Relaxed structures: In0.375Ga0.625As0.125Sb0.875/In0.25Al0.75As0.5625Sb0.4375 on GaSb(001)

Each layer is strained to the substrate's lattice, and an alloy is one quasirandom cell.

A superlattice of the two layers (Al17As19Ga15In16Sb29), relaxed in r2SCAN:
96
Lattice="8.6394 0 0 0 8.6394 0 0 0 36.4411" pbc="T T T"
In 4.424 8.621 0.807
In 8.52 0.056 0.864
Ga 4.466 4.308 0.858
In 8.495 4.252 0.957
Sb 2.281 4.287 2.375
Sb 2.169 0.026 2.462
As 6.453 0 2.507
As 6.345 4.311 2.474
Ga 6.436 6.462 3.809
Ga 6.413 2.172 3.853
Ga 2.19 6.448 3.886
Ga 2.212 2.189 3.975
Sb 8.62 6.397 5.315
Sb 8.611 2.255 5.381
Sb 4.327 6.483 5.425
Sb 4.339 2.151 5.53
Ga 4.327 4.362 7.002
Ga 8.628 4.362 6.978
Ga 4.324 8.593 7.015
In 8.635 8.615 7.005
Sb 2.156 4.403 8.533
Sb 6.482 4.408 8.525
Sb 2.262 8.557 8.647
Sb 6.379 8.552 8.633
In 6.441 2.195 10.209
Ga 2.198 6.446 10.232
Ga 6.446 6.446 10.194
In 2.208 2.196 10.259
Sb 8.617 6.495 11.694
Sb 4.351 6.384 11.825
Sb 8.619 2.136 11.899
Sb 4.354 2.261 12.027
In 8.554 4.378 13.506
Ga 4.414 4.376 13.566
In 4.411 8.59 13.575
In 8.544 8.574 13.58
As 6.404 4.356 15.042
Sb 2.235 4.368 15.089
Sb 2.16 8.615 15.234
As 6.474 8.626 15.221
Ga 6.465 2.237 16.466
Ga 6.453 6.425 16.486
Ga 2.159 2.217 16.636
Ga 2.18 6.443 16.718
Sb 4.361 2.286 18.087
Sb 8.586 2.286 18.09
Sb 4.391 6.386 18.145
Sb 8.566 6.365 18.091
In 4.457 0.039 19.704
In 8.495 8.637 19.694
Al 4.361 4.314 19.805
Al 8.598 4.336 19.794
As 2.155 4.39 21.094
As 6.485 4.299 21.189
Sb 2.162 8.56 21.258
As 6.47 0.023 21.382
Al 6.482 2.205 22.633
Al 6.414 6.434 22.555
In 2.131 2.284 22.732
Al 2.243 6.322 22.66
As 4.454 2.274 24.044
As 4.374 6.342 23.973
As 8.478 2.186 24.134
Sb 8.6 6.455 24.103
Al 4.458 4.316 25.433
In 4.412 8.62 25.426
Al 8.503 0.117 25.543
Al 8.491 4.208 25.555
Sb 2.188 4.278 26.89
As 6.439 4.296 26.938
Sb 2.095 0.049 27.021
As 6.528 0.032 27.048
Al 6.493 6.438 28.26
Al 6.399 2.218 28.379
Al 2.141 6.439 28.435
Al 2.284 2.213 28.56
As 4.392 2.284 29.873
Sb 8.61 2.261 29.929
Sb 4.378 6.388 29.852
Sb 8.576 6.364 29.907
In 4.443 0.102 31.365
Al 4.37 4.229 31.436
In 8.505 8.623 31.537
Al 8.607 4.321 31.594
As 2.217 4.357 32.807
As 6.435 4.279 32.902
Sb 2.223 8.561 33.019
As 6.401 0.022 33.119
Al 6.35 6.413 34.269
Al 6.447 2.209 34.37
Al 2.335 6.289 34.371
In 2.183 2.289 34.489
Sb 8.621 6.424 35.666
As 8.485 2.198 35.773
As 4.389 6.328 35.799
As 4.471 2.279 35.869
